Relaxed structures from a DFT study of interstitial Cl at the Cd core of the 30° Shockley partial in CdTe (F-43m)

They can include metastable forms and reference structures, such as a clean host or a free molecule. Learned potentials proposed many of the starting structures, and made any amorphous part.

The defect in the perfect supercell (Cd288ClTe288, charge +1), relaxed in r2SCAN:
577
Lattice="24.0947 -22.7167 0 24.0947 22.7167 0 0 0 18.5481" pbc="T T T"
Cd 24.094 -22.712 0.015
Te 24.091 -19.876 0.011
Cd 26.77 -18.93 0.005
Te 18.736 -16.087 0.013
Te 26.766 -16.093 0.001
Cd 21.414 -15.143 0.008
Te 13.38 -12.3 0.013
Te 21.413 -12.306 0.004
Cd 16.057 -11.355 0.009
Cd 24.091 -11.363 -0.002
Te 16.053 -8.517 0.005
Te 24.073 -8.524 0
Cd 10.707 -7.572 0.02
Cd 18.73 -7.574 0
Cd 26.743 -7.575 0.004
Te 10.705 -4.734 0.012
Te 34.791 -4.73 0.001
Te 42.827 -4.729 0.031
Cd 5.358 -3.784 0.016
Cd 13.383 -3.788 0.004
Cd 29.439 -3.785 0.002
Cd 37.462 -3.779 0.011
Te 5.351 -0.947 0.011
Te 13.382 -0.949 -0.002
Te 29.443 -0.947 0
Te 37.475 -0.944 0.015
Te 45.509 -0.945 0.022
Cd 8.03 -0.001 0.004
Cd 32.116 0.005 0.012
Cd 40.148 0.01 0.035
Te 8.027 2.838 -0.001
Te 32.122 2.842 0.008
Te 40.154 2.845 0.022
Cd 34.799 3.785 0.02
Cd 42.831 3.794 0.019
Te 34.8 6.624 0.014
Cd 29.454 7.566 0.005
Cd 37.474 7.58 0.019
Te 29.455 10.407 0.014
Cd 24.103 11.346 -0.001
Cd 32.132 11.357 0.015
Te 24.105 14.188 0.046
Te 32.123 14.196 0.039
Cd 26.783 15.144 0.032
Te 26.773 17.982 0.026
Cd 21.411 18.938 0.027
Cd 38.751 -7.578 2.219
Te 17.4 10.376 2.234
Cd 20.073 11.31 2.249
Te 20.086 14.152 2.248
Cd 22.753 -18.929 2.33
Te 22.752 -16.093 2.326
Te 30.777 -16.098 2.312
Cd 17.395 -15.141 2.329
Cd 25.43 -15.147 2.321
Te 17.395 -12.304 2.326
Te 25.429 -12.309 2.318
Te 33.446 -12.314 2.299
Cd 12.044 -11.358 2.333
Cd 20.073 -11.359 2.321
Cd 28.105 -11.363 2.314
Cd 36.118 -11.373 2.283
Te 12.042 -8.52 2.336
Te 20.064 -8.521 2.32
Te 28.096 -8.524 2.313
Te 36.094 -8.532 2.293
Cd 14.719 -7.575 2.326
Cd 22.739 -7.575 2.318
Cd 30.767 -7.573 2.309
Te 6.681 -4.739 2.337
Te 14.717 -4.737 2.322
Te 22.747 -4.737 2.311
Te 30.783 -4.735 2.317
Te 38.808 -4.743 2.324
Cd 9.362 -3.792 2.329
Cd 17.395 -3.796 2.315
Cd 25.424 -3.793 2.312
Cd 33.457 -3.785 2.324
Cd 41.48 -3.787 2.349
Te 9.361 -0.953 2.322
Te 17.395 -0.957 2.309
Te 25.427 -0.954 2.309
Te 41.493 -0.953 2.347
Te 1.332 -0.949 2.335
Te 33.462 -0.948 2.326
Cd 4.013 -0.002 2.328
Cd 12.04 -0.009 2.316
Cd 20.077 -0.032 2.298
Cd 28.101 -0.004 2.316
Cd 36.14 -0.011 2.342
Cd 44.168 0.004 2.338
Te 4.008 2.835 2.324
Te 12.039 2.831 2.309
Te 20.084 2.807 2.279
Te 28.107 2.835 2.314
Te 36.14 2.828 2.335
Te 44.17 2.839 2.335
Cd 22.765 3.737 2.288
Cd 6.686 3.78 2.317
Cd 14.718 3.767 2.301
Cd 30.782 3.784 2.325
Cd 38.812 3.789 2.339
Te 14.717 6.609 2.29
Te 22.779 6.576 2.263
Te 30.786 6.622 2.326
Te 38.814 6.625 2.333
Cd 17.396 7.531 2.268
Cd 9.358 7.562 2.304
Cd 25.441 7.562 2.311
Cd 33.463 7.57 2.331
Te 25.442 10.406 2.317
Te 33.463 10.408 2.334
Cd 28.12 11.355 2.328
Cd 22.747 15.146 2.341
Cd 30.764 15.14 2.349
Te 22.75 17.979 2.344
Cd 25.432 18.934 2.338
Te 28.077 14.195 2.37
Te 21.465 10.306 4.512
Cd 16.03 11.299 4.527
Te 15.99 14.145 4.521
Cd 18.654 15.101 4.47
Te 24.09 -19.881 4.649
Cd 26.77 -18.932 4.644
Te 18.735 -16.088 4.647
Te 26.769 -16.094 4.639
Cd 21.413 -15.141 4.642
Cd 29.446 -15.148 4.634
Te 13.382 -12.306 4.65
Te 21.412 -12.304 4.639
Te 29.449 -12.309 4.631
Cd 16.059 -11.358 4.645
Cd 24.089 -11.36 4.634
Cd 32.126 -11.366 4.628
Te 16.054 -8.52 4.645
Te 24.083 -8.521 4.633
Te 32.102 -8.526 4.626
Cd 18.73 -7.575 4.639
Cd 26.757 -7.575 4.63
Cd 34.768 -7.577 4.618
Te 10.698 -4.737 4.646
Te 18.733 -4.737 4.635
Te 26.765 -4.737 4.63
Te 34.803 -4.739 4.641
Cd 13.377 -3.795 4.64
Cd 21.41 -3.795 4.631
Cd 29.439 -3.788 4.632
Te 5.343 -0.958 4.646
Te 13.374 -0.956 4.635
Te 21.412 -0.955 4.626
Te 29.443 -0.95 4.633
Cd 8.023 -0.009 4.639
Cd 16.053 -0.02 4.628
Cd 24.089 -0.014 4.628
Cd 32.117 -0.001 4.641
Te 8.021 2.83 4.634
Te 16.051 2.819 4.621
Te 24.093 2.826 4.623
Te 32.123 2.837 4.642
Cd 18.741 3.717 4.599
Cd 10.698 3.773 4.626
Cd 26.767 3.776 4.632
Cd 34.798 3.784 4.647
Cd 42.829 3.794 4.649
Te 10.695 6.613 4.621
Te 18.753 6.554 4.563
Te 26.771 6.618 4.632
Te 34.801 6.622 4.648
Cd 13.373 7.545 4.606
Cd 21.436 7.466 4.582
Cd 29.449 7.566 4.644
Te 13.356 10.387 4.601
Te 29.447 10.406 4.649
Cd 24.109 11.335 4.638
Cd 21.396 18.93 4.643
Cd 10.699 -7.575 4.65
Te 42.827 -4.786 4.655
Cd 5.34 -3.797 4.653
Cd 37.484 -3.815 4.661
Te 37.486 -0.974 4.658
Te 45.505 -0.954 4.658
Cd -0.002 0 4.653
Cd 40.153 0.002 4.662
Te 40.155 2.836 4.655
Cd 37.476 7.574 4.65
Cd 32.126 11.353 4.652
Te 23.995 14.186 4.716
Te 32.115 14.192 4.657
Cd 26.705 15.129 4.68
Te 26.749 17.969 4.661
Te 20.048 13.984 6.733
Cd 38.788 -7.576 6.845
Te 17.402 10.244 6.784
Cd 20.089 11.101 6.814
Te 33.476 -12.306 6.945
Cd 28.106 -11.36 6.947
Te 28.095 -8.522 6.947
Te 36.117 -8.527 6.926
Cd 30.766 -7.573 6.944
Te 22.75 -4.737 6.949
Te 30.781 -4.735 6.95
Cd 25.426 -3.793 6.948
Cd 41.494 -3.804 6.949
Te 17.395 -0.953 6.949
Te 25.43 -0.954 6.946
Cd 20.074 -0.015 6.946
Te 12.028 2.824 6.947
Te 20.074 2.826 6.939
Te 28.108 2.836 6.95
Cd 14.704 3.748 6.941
Cd 22.753 3.762 6.943
Te 14.691 6.589 6.932
Te 22.756 6.605 6.937
Cd 17.391 7.407 6.885
Cd 9.372 7.569 6.945
Cd 25.433 7.553 6.949
Cd 12.058 11.347 6.941
Cd 22.755 -18.921 6.963
Te 22.753 -16.085 6.96
Te 30.791 -16.091 6.95
Cd 17.398 -15.14 6.965
Cd 25.431 -15.141 6.955
Te 17.397 -12.303 6.963
Te 25.43 -12.303 6.952
Cd 12.045 -11.359 6.967
Cd 20.074 -11.357 6.958
Te 12.039 -8.52 6.966
Te 20.069 -8.52 6.956
Cd 14.716 -7.574 6.962
Cd 22.745 -7.575 6.951
Te 38.836 -4.766 7.004
Te 6.681 -4.738 6.969
Te 14.716 -4.735 6.958
Cd 9.362 -3.792 6.964
Cd 17.395 -3.792 6.953
Cd 33.452 -3.784 6.951
Te 9.358 -0.954 6.959
Te 41.501 -0.962 6.976
Te 1.337 -0.947 6.972
Te 33.46 -0.948 6.958
Cd 4.02 0.001 6.965
Cd 12.036 -0.015 6.954
Cd 28.104 -0.004 6.951
Cd 36.133 0.001 6.959
Cd 44.17 0.016 6.968
Te 4.018 2.839 6.96
Te 36.141 2.836 6.965
Te 44.17 2.849 6.968
Cd 6.696 3.786 6.955
Cd 30.784 3.783 6.959
Cd 38.813 3.793 6.968
Te 30.786 6.622 6.961
Te 38.816 6.628 6.968
Cd 33.464 7.569 6.966
Te 25.435 10.4 6.958
Te 33.462 10.408 6.969
Cd 28.116 11.35 6.968
Te 28.09 14.191 6.973
Cd 30.775 15.141 6.97
Te 22.725 18.013 6.997
Cd 25.436 18.934 6.979
Cd 22.788 15.205 7.087
Te 17.611 14.052 8.165
Cd 16.255 11.36 9.112
Cd 34.788 -7.571 9.249
Te 18.739 6.612 9.247
Cd 13.409 7.638 9.245
Te 21.407 10.399 9.223
Te 13.506 10.485 9.229
Cd 24.148 -22.657 9.294
Te 24.112 -19.833 9.285
Cd 26.795 -18.906 9.279
Te 18.737 -16.083 9.284
Te 26.779 -16.073 9.274
Cd 21.416 -15.138 9.28
Cd 29.458 -15.136 9.268
Te 13.382 -12.303 9.285
Te 21.413 -12.301 9.277
Te 29.452 -12.299 9.265
Cd 16.059 -11.356 9.281
Cd 24.09 -11.358 9.271
Cd 32.127 -11.357 9.259
Te 16.055 -8.518 9.279
Te 24.082 -8.52 9.269
Te 32.113 -8.517 9.258
Cd 10.703 -7.572 9.283
Cd 18.732 -7.573 9.274
Cd 26.756 -7.574 9.265
Te 10.703 -4.733 9.281
Te 18.734 -4.734 9.272
Te 26.767 -4.736 9.266
Te 34.79 -4.734 9.275
Cd 5.361 -3.778 9.289
Cd 13.381 -3.787 9.277
Cd 21.411 -3.793 9.268
Cd 29.44 -3.786 9.267
Cd 37.445 -3.771 9.287
Te 21.414 -0.953 9.264
Te 5.359 -0.94 9.284
Te 13.381 -0.948 9.272
Te 29.446 -0.948 9.269
Te 37.479 -0.941 9.282
Te 45.548 -0.84 9.304
Cd 8.038 0.012 9.278
Cd 16.059 -0.007 9.268
Cd 24.092 -0.012 9.264
Cd 32.119 0.001 9.276
Cd 40.152 0.013 9.281
Te 16.059 2.835 9.261
Te 24.096 2.829 9.26
Te 32.125 2.839 9.277
Te 40.156 2.847 9.286
Te 8.043 2.853 9.273
Cd 10.72 3.809 9.267
Cd 18.739 3.767 9.262
Cd 26.772 3.778 9.269
Cd 34.8 3.787 9.281
Cd 42.833 3.799 9.288
Te 26.773 6.62 9.268
Te 34.802 6.625 9.284
Te 10.739 6.654 9.259
Cd 21.419 7.548 9.255
Cd 29.45 7.567 9.278
Cd 37.477 7.577 9.285
Te 29.45 10.408 9.285
Cd 24.095 11.324 9.273
Cd 32.129 11.357 9.286
Te 24.098 14.179 9.347
Te 32.118 14.196 9.285
Cd 26.788 15.15 9.298
Te 26.771 17.987 9.296
Te 42.901 -4.435 9.371
Cd 21.547 19.071 9.35
Cl 39.047 -8.582 9.474
Cd 19.004 15.62 9.933
Cd 17.394 7.609 11.541
Te 17.403 10.479 11.536
Cd 20.093 11.332 11.55
Cd 12.083 11.358 11.534
Cd 22.763 -18.909 11.608
Te 22.757 -16.075 11.6
Te 30.797 -16.082 11.585
Cd 17.399 -15.136 11.603
Cd 25.436 -15.136 11.594
Te 17.397 -12.3 11.6
Te 25.431 -12.3 11.59
Te 33.492 -12.299 11.565
Cd 12.046 -11.355 11.604
Cd 20.074 -11.355 11.595
Cd 28.108 -11.358 11.583
Te 12.041 -8.517 11.601
Te 20.068 -8.518 11.593
Te 28.096 -8.52 11.581
Cd 14.719 -7.57 11.598
Cd 22.744 -7.574 11.587
Cd 30.768 -7.569 11.573
Te 6.695 -4.728 11.606
Te 14.719 -4.731 11.595
Te 22.751 -4.736 11.585
Te 30.779 -4.732 11.587
Te 38.825 -4.684 11.605
Cd 9.374 -3.778 11.6
Cd 17.397 -3.788 11.59
Cd 25.427 -3.792 11.584
Cd 33.449 -3.781 11.597
Te 25.433 -0.953 11.581
Te 1.359 -0.918 11.614
Te 9.373 -0.939 11.595
Te 17.398 -0.947 11.586
Te 33.462 -0.944 11.594
Te 41.481 -0.852 11.643
Cd 4.041 0.02 11.607
Cd 12.05 0.01 11.589
Cd 20.077 -0.009 11.582
Cd 28.107 -0.004 11.587
Cd 36.133 0.01 11.601
Cd 44.179 0.044 11.633
Te 20.081 2.833 11.577
Te 28.112 2.836 11.586
Te 36.141 2.845 11.601
Te 4.027 2.856 11.598
Te 12.052 2.853 11.584
Te 44.175 2.875 11.614
Cd 6.706 3.797 11.591
Cd 14.727 3.801 11.573
Cd 22.758 3.773 11.576
Cd 30.787 3.785 11.595
Cd 38.815 3.796 11.604
Te 14.728 6.65 11.562
Te 22.761 6.617 11.57
Te 30.789 6.624 11.597
Te 38.816 6.633 11.604
Cd 9.377 7.578 11.573
Cd 25.439 7.56 11.588
Cd 33.466 7.573 11.602
Te 25.437 10.405 11.592
Te 33.464 10.412 11.604
Cd 28.118 11.357 11.602
Te 28.118 14.198 11.615
Cd 30.799 15.149 11.607
Cd 25.491 18.968 11.631
Te 35.966 -8.522 11.656
Cd 41.478 -3.66 11.723
Cd 22.936 15.209 11.719
Te 22.805 18.028 11.655
Cd 38.544 -7.465 11.811
Te 20.282 14.181 11.859
Cd 24.106 -22.698 13.932
Te 24.098 -19.864 13.924
Cd 26.778 -18.922 13.917
Te 18.737 -16.073 13.925
Te 26.773 -16.086 13.911
Cd 21.416 -15.134 13.92
Cd 29.45 -15.144 13.904
Te 13.382 -12.301 13.922
Te 21.413 -12.298 13.915
Te 29.452 -12.306 13.898
Cd 16.059 -11.354 13.919
Cd 24.09 -11.358 13.908
Cd 32.132 -11.367 13.882
Te 16.053 -8.516 13.917
Te 24.082 -8.52 13.904
Te 32.042 -8.527 13.923
Cd 10.711 -7.567 13.921
Cd 18.731 -7.572 13.912
Cd 26.757 -7.575 13.898
Te 10.707 -4.728 13.918
Te 18.735 -4.733 13.908
Te 26.767 -4.737 13.902
Te 34.788 -4.716 13.922
Cd 5.382 -3.772 13.932
Cd 13.385 -3.78 13.912
Cd 21.413 -3.792 13.904
Cd 29.439 -3.786 13.907
Cd 37.459 -3.757 13.934
Te 21.417 -0.952 13.899
Te 5.366 -0.936 13.925
Te 13.385 -0.939 13.907
Te 29.448 -0.948 13.905
Te 37.468 -0.926 13.929
Te 45.517 -0.923 13.94
Cd 8.044 0.01 13.917
Cd 16.062 0.007 13.901
Cd 24.094 -0.011 13.899
Cd 32.121 0.004 13.912
Te 8.038 2.848 13.911
Te 24.1 2.83 13.891
Te 32.127 2.842 13.913
Te 16.062 2.85 13.891
Te 40.149 2.882 13.939
Cd 10.714 3.793 13.904
Cd 18.736 3.799 13.882
Cd 26.775 3.778 13.904
Cd 34.802 3.791 13.922
Cd 42.833 3.81 13.934
Te 10.712 6.633 13.896
Te 18.736 6.647 13.857
Te 26.777 6.62 13.905
Te 34.803 6.628 13.921
Cd 13.388 7.572 13.889
Cd 21.424 7.561 13.887
Cd 29.454 7.57 13.915
Cd 37.479 7.578 13.923
Te 13.376 10.418 13.882
Te 21.435 10.407 13.876
Te 29.451 10.411 13.919
Cd 24.116 11.344 13.919
Cd 16.035 11.365 13.877
Cd 32.13 11.36 13.923
Te 16.076 14.215 13.861
Te 32.128 14.2 13.927
Te 26.799 17.994 13.947
Cd 34.679 -7.548 13.985
Te 42.845 -4.696 13.97
Cd 40.129 0.057 13.97
Te 24.185 14.187 14.015
Cd 18.743 15.196 14.036
Cd 26.852 15.158 13.964
Cd 21.437 18.965 13.966
Cd 22.756 -18.922 16.242
Te 22.753 -16.086 16.236
Te 30.786 -16.09 16.223
Cd 17.398 -15.134 16.245
Cd 25.431 -15.144 16.23
Te 17.396 -12.298 16.239
Te 25.428 -12.307 16.226
Te 33.455 -12.306 16.212
Cd 12.046 -11.354 16.241
Cd 20.075 -11.356 16.235
Cd 28.106 -11.365 16.216
Cd 36.123 -11.356 16.204
Te 12.038 -8.516 16.244
Te 20.069 -8.518 16.23
Te 28.067 -8.526 16.23
Te 36.126 -8.515 16.222
Cd 14.716 -7.569 16.236
Cd 22.746 -7.577 16.224
Cd 30.726 -7.566 16.245
Cd 38.798 -7.563 16.182
Te 14.718 -4.73 16.231
Te 22.753 -4.739 16.221
Te 30.775 -4.729 16.229
Te 38.808 -4.726 16.237
Cd 9.379 -3.781 16.24
Cd 17.396 -3.786 16.225
Cd 25.429 -3.797 16.222
Cd 33.445 -3.769 16.24
Te 25.437 -0.958 16.214
Te 1.341 -0.942 16.247
Te 9.373 -0.943 16.236
Te 17.397 -0.946 16.218
Te 33.454 -0.935 16.238
Cd 4.021 0.006 16.241
Cd 12.05 0.002 16.228
Cd 20.074 -0.004 16.211
Cd 28.109 -0.004 16.225
Te 4.016 2.843 16.235
Te 12.047 2.842 16.222
Te 20.076 2.839 16.195
Te 28.114 2.836 16.223
Te 36.137 2.848 16.245
Te 44.171 2.851 16.248
Cd 6.694 3.788 16.229
Cd 14.724 3.783 16.214
Cd 22.757 3.768 16.206
Cd 30.789 3.785 16.233
Te 14.724 6.626 16.206
Te 22.765 6.61 16.196
Te 30.79 6.625 16.234
Te 38.813 6.642 16.248
Cd 9.367 7.57 16.215
Cd 17.4 7.563 16.186
Cd 25.441 7.558 16.224
Cd 33.467 7.572 16.242
Te 17.403 10.411 16.169
Te 25.447 10.4 16.236
Te 33.464 10.412 16.242
Cd 20.084 11.337 16.191
Cd 28.124 11.351 16.242
Te 6.703 -4.73 16.251
Cd 41.473 -3.755 16.283
Te 41.49 -0.925 16.26
Cd 36.126 0.013 16.252
Cd 44.17 0.018 16.259
Cd 38.808 3.809 16.262
Te 20.1 14.181 16.279
Te 28.147 14.191 16.282
Cd 30.82 15.149 16.259
Cd 22.773 15.152 16.282
Te 22.766 17.987 16.268
Cd 25.447 18.94 16.257
Cd 29.443 -15.148 18.541
Te 29.437 -12.31 18.539
Cd 32.109 -11.361 18.53
Te 32.099 -8.522 18.536
Cd 34.767 -7.568 18.53
Te 18.732 -4.735 18.543
Te 26.765 -4.737 18.544
Cd 21.411 -3.797 18.537
Te 21.416 -0.958 18.525
Cd 16.06 -0.009 18.539
Cd 24.095 -0.022 18.531
Te 16.06 2.833 18.531
Te 24.103 2.817 18.516
Cd 10.704 3.781 18.54
Cd 18.739 3.766 18.518
Cd 26.774 3.777 18.54
Te 10.702 6.622 18.534
Te 18.742 6.609 18.498
Te 26.778 6.618 18.542
Cd 21.422 7.539 18.513
Cd 13.377 7.563 18.524
Te 13.375 10.406 18.515
Te 21.433 10.381 18.494
Cd 16.048 11.344 18.482
Te 16.044 14.187 18.487
Cd 18.706 15.156 18.538
